Relaxed crystal structures

Cu4P3Se4 (P-1), relaxed in r2SCAN:
{"group": "P-1", "cell": {"a": 6.439, "b": 7.077, "c": 10.609, "alpha": 73.28, "beta": 75.19, "gamma": 77.37}, "sites": [["Cu", "2i", 0.1144, 0.0857, 0.0931], ["Cu", "2i", 0.1472, 0.5102, 0.2572], ["Cu", "2i", 0.295, 0.7882, 0.6907], ["Cu", "2i", 0.3739, 0.1213, 0.2552], ["P", "2i", 0.096, 0.0255, 0.5678], ["P", "2i", 0.1527, 0.3932, 0.9779], ["P", "2i", 0.3328, 0.5604, 0.0466], ["Se", "2i", 0.1943, 0.8424, 0.2917], ["Se", "2i", 0.2315, 0.4522, 0.7527], ["Se", "2i", 0.2904, 0.275, 0.4373], ["Se", "2i", 0.2925, 0.878, 0.9089]]}

ErPSe4 (P-1), relaxed in r2SCAN:
{"group": "P-1", "cell": {"a": 6.67, "b": 6.907, "c": 7.435, "alpha": 86.8, "beta": 87.76, "gamma": 82.67}, "sites": [["Er", "2i", 0.2052, 0.204, 0.0608], ["P", "2i", 0.3086, 0.7605, 0.8079], ["Se", "2i", 0.0849, 0.0214, 0.7461], ["Se", "2i", 0.1173, 0.5239, 0.7764], ["Se", "2i", 0.3902, 0.7774, 0.0935], ["Se", "2i", 0.4224, 0.2615, 0.366]]}

Ag3PSe4 (Pmn21), relaxed in r2SCAN:
{"group": "Pmn2_1", "cell": {"a": 7.959, "b": 7.343, "c": 6.674}, "sites": [["Ag", "2a", 0, 0.1622, 0], ["Ag", "4b", 0.2045, 0.2793, 0.3778], ["P", "2a", 0, 0.7984, 0.4077], ["Se", "2a", 0, 0.0645, 0.5694], ["Se", "2a", 0, 0.8105, 0.0744], ["Se", "4b", 0.2252, 0.6372, 0.5032]]}

Ca2P2Se6 (P21/c), relaxed in r2SCAN:
{"group": "P2_1/c", "cell": {"a": 6.897, "b": 7.575, "c": 11.697, "beta": 124.04}, "sites": [["Ca", "4e", 0.2145, 0.1154, 0.2529], ["P", "4e", 0.1289, 0.6064, 0.0636], ["Se", "4e", 0.0947, 0.1898, 0.9352], ["Se", "4e", 0.2737, 0.7011, 0.9493], ["Se", "4e", 0.3877, 0.0127, 0.7631]]}

ZrP2Se6 (R3), relaxed in r2SCAN:
{"group": "R3", "cell": {"a": 6.56, "c": 21.065}, "sites": [["Zr", "3a", 0, 0, 0], ["P", "3a", 0, 0, 0.28], ["P", "3a", 0, 0, 0.3853], ["Se", "9b", 0.0041, 0.3717, 0.7493], ["Se", "9b", 0.0061, 0.6307, 0.583]]}

ZrP2Se6 (P42/m), relaxed in r2SCAN:
{"group": "P4_2/m", "cell": {"a": 7.087, "c": 10.062}, "sites": [["Zr", "2e", 0, 0, 0.25], ["P", "4j", 0.3491, 0.946, 0], ["Se", "4j", 0.1566, 0.188, 0], ["Se", "8k", 0.3096, 0.7898, 0.1839]]}

SnP2Se6 (R3), relaxed in r2SCAN:
{"group": "R3", "cell": {"a": 6.423, "c": 20.927}, "sites": [["Sn", "3a", 0, 0, 0], ["P", "3a", 0, 0, 0.2787], ["P", "3a", 0, 0, 0.3861], ["Se", "9b", 0.0013, 0.654, 0.5829], ["Se", "9b", 0.0114, 0.335, 0.0826]]}

ErPSe4 (I41/acd), relaxed in r2SCAN:
{"group": "I4_1/acd", "origin": 2, "cell": {"a": 11.21, "c": 19.998}, "sites": [["Er", "8a", 0, 0.25, 0.375], ["Er", "8b", 0, 0.25, 0.125], ["P", "16e", 0.0377, 0, 0.25], ["Se", "32g", 0.1393, 0.1684, 0.2459], ["Se", "32g", 0.9325, 0.9943, 0.1577]]}
